Relaxed surfaces of GeCd3Te4 (I-42m)

Miller indices refer to the conventional cell with roughly a = 6.5 Å, c = 13.1 Å. A slab's termination, or an adsorbate's site, needn't be the most stable one. Unless it was free, the lattice is the bulk crystal's, which may come from another functional.

A (110) slab (9 Cd, 3 Ge and 12 Te atoms), relaxed in r2SCAN+rVV10 with the first 8 atoms held:
24
Lattice="8.0473 0 0 -2.681 7.5876 0 0 0 26.0375" pbc="T T F"
Ge 0 0 11.837
Te 2.725 0.968 11.837
Cd 2.683 3.794 11.837
Te 5.361 4.696 11.837
Te 1.323 4.756 14.119
Cd 4.024 0 14.16
Te 6.687 0.962 14.201
Cd -1.34 3.794 14.16
Ge 2.495 3.927 7.093
Te 2.722 1.143 7.186
Te 5.196 4.64 7.186
Cd -2.312 7.327 7.762
Cd 3.967 0.033 9.449
Cd 6.657 3.836 9.449
Te 6.647 0.99 9.511
Te 1.35 4.736 9.489
Ge 2.995 3.573 16.249
Cd 8.04 0.005 16.538
Te 2.749 0.739 16.567
Te 5.586 4.75 16.567
Cd -0.629 3.346 18.101
Cd 2.002 7.066 18.101
Te 1.911 4.34 18.671
Te 6.957 0.771 19.022

A (103) slab (18 Cd, 6 Ge and 24 Te atoms), relaxed in r2SCAN+rVV10 with the first 18 atoms held:
48
Lattice="12.2934 0 0 3.5128 12.6649 0 0 0 25.3141" pbc="T T F"
Cd 10.536 0.488 10.835
Cd 12.292 6.82 10.835
Te 1.752 4.659 11.325
Te 3.508 10.991 11.325
Cd 4.389 5.602 11.746
Cd 6.145 11.935 11.746
Te 6.102 3.392 12.198
Te 7.858 9.725 12.198
Ge 8.779 4.385 12.657
Ge 10.536 10.717 12.657
Te 10.563 2.155 13.116
Te 12.319 8.487 13.116
Cd 13.169 3.167 13.568
Cd 14.926 9.499 13.568
Te 2.65 1 13.989
Te 4.407 7.332 13.989
Cd 5.266 1.949 14.479
Cd 7.023 8.282 14.479
Te 7.13 3.165 7.376
Te 8.929 9.395 7.667
Cd 7.889 11.707 8.434
Te 11.67 1.97 8.678
Cd 9.443 3.679 8.656
Te 13.482 8.237 8.667
Ge 1.694 3.311 8.881
Cd 11.401 10.019 8.876
Ge 3.648 9.448 8.958
Te 5.018 7.142 9.43
Te 3.425 1.177 9.749
Cd 6.259 2.133 9.691
Cd 7.648 8.004 9.885
Te 9.637 5.952 10.355
Te 11.349 12.346 10.406
Te 10.703 12.547 14.897
Te 8.824 6.158 14.971
Cd 11.587 6.883 15.409
Cd 9.785 1.186 15.641
Te 15.232 11.552 15.58
Te 13.418 4.812 15.862
Ge 3.501 6.068 16.35
Cd 9.534 10.561 16.44
Ge 5.508 12.501 16.435
Te 4.971 3.784 16.621
Cd 7.736 4.111 16.667
Te 6.816 10.131 16.662
Cd 13.365 10.158 16.904
Te 11.269 8.722 17.658
Te 9.554 2.561 17.925

A (111) slab (15 Cd, 5 Ge and 20 Te atoms), relaxed in r2SCAN+rVV10 with the first 16 atoms held:
40
Lattice="9.2935 0 0 -4.6468 13.9377 0 0 0 24.7923" pbc="T T F"
Cd 0 6.194 10.476
Ge 4.647 6.194 10.476
Te -2.283 7.765 11.031
Te 2.283 7.765 11.031
Cd 2.323 2.323 11.571
Cd 6.97 2.323 11.571
Te 4.647 3.836 12.149
Te 0 3.863 12.072
Ge 0 12.389 12.666
Cd 4.647 12.389 12.666
Te 2.283 0.021 13.221
Te 7.011 0.021 13.221
Cd -2.323 8.517 13.761
Cd 2.323 8.517 13.761
Te 0 10.03 14.34
Te 4.647 10.057 14.263
Te 4.647 5.183 7.83
Te 0 5.274 7.797
Te 0 11.022 8.048
Ge 4.647 13.766 8.112
Cd 2.285 3.753 8.223
Cd 7.009 3.753 8.223
Te 2.318 1.065 8.996
Te 6.976 1.065 8.996
Cd -2.107 10.149 9.605
Cd 2.107 10.149 9.605
Te 4.647 11.583 9.865
Cd 0 13.192 10.016
Ge 0 4.747 14.717
Cd 4.647 4.517 14.952
Te 2.241 6.117 15.307
Te 7.052 6.117 15.307
Cd 2.311 1.04 15.906
Cd 6.983 1.04 15.906
Te 0 2.687 16.35
Cd 0 11.766 16.598
Te 4.647 2.367 16.699
Ge 4.647 10.785 17.017
Te -2.567 12.553 17.415
Te 2.567 12.553 17.415
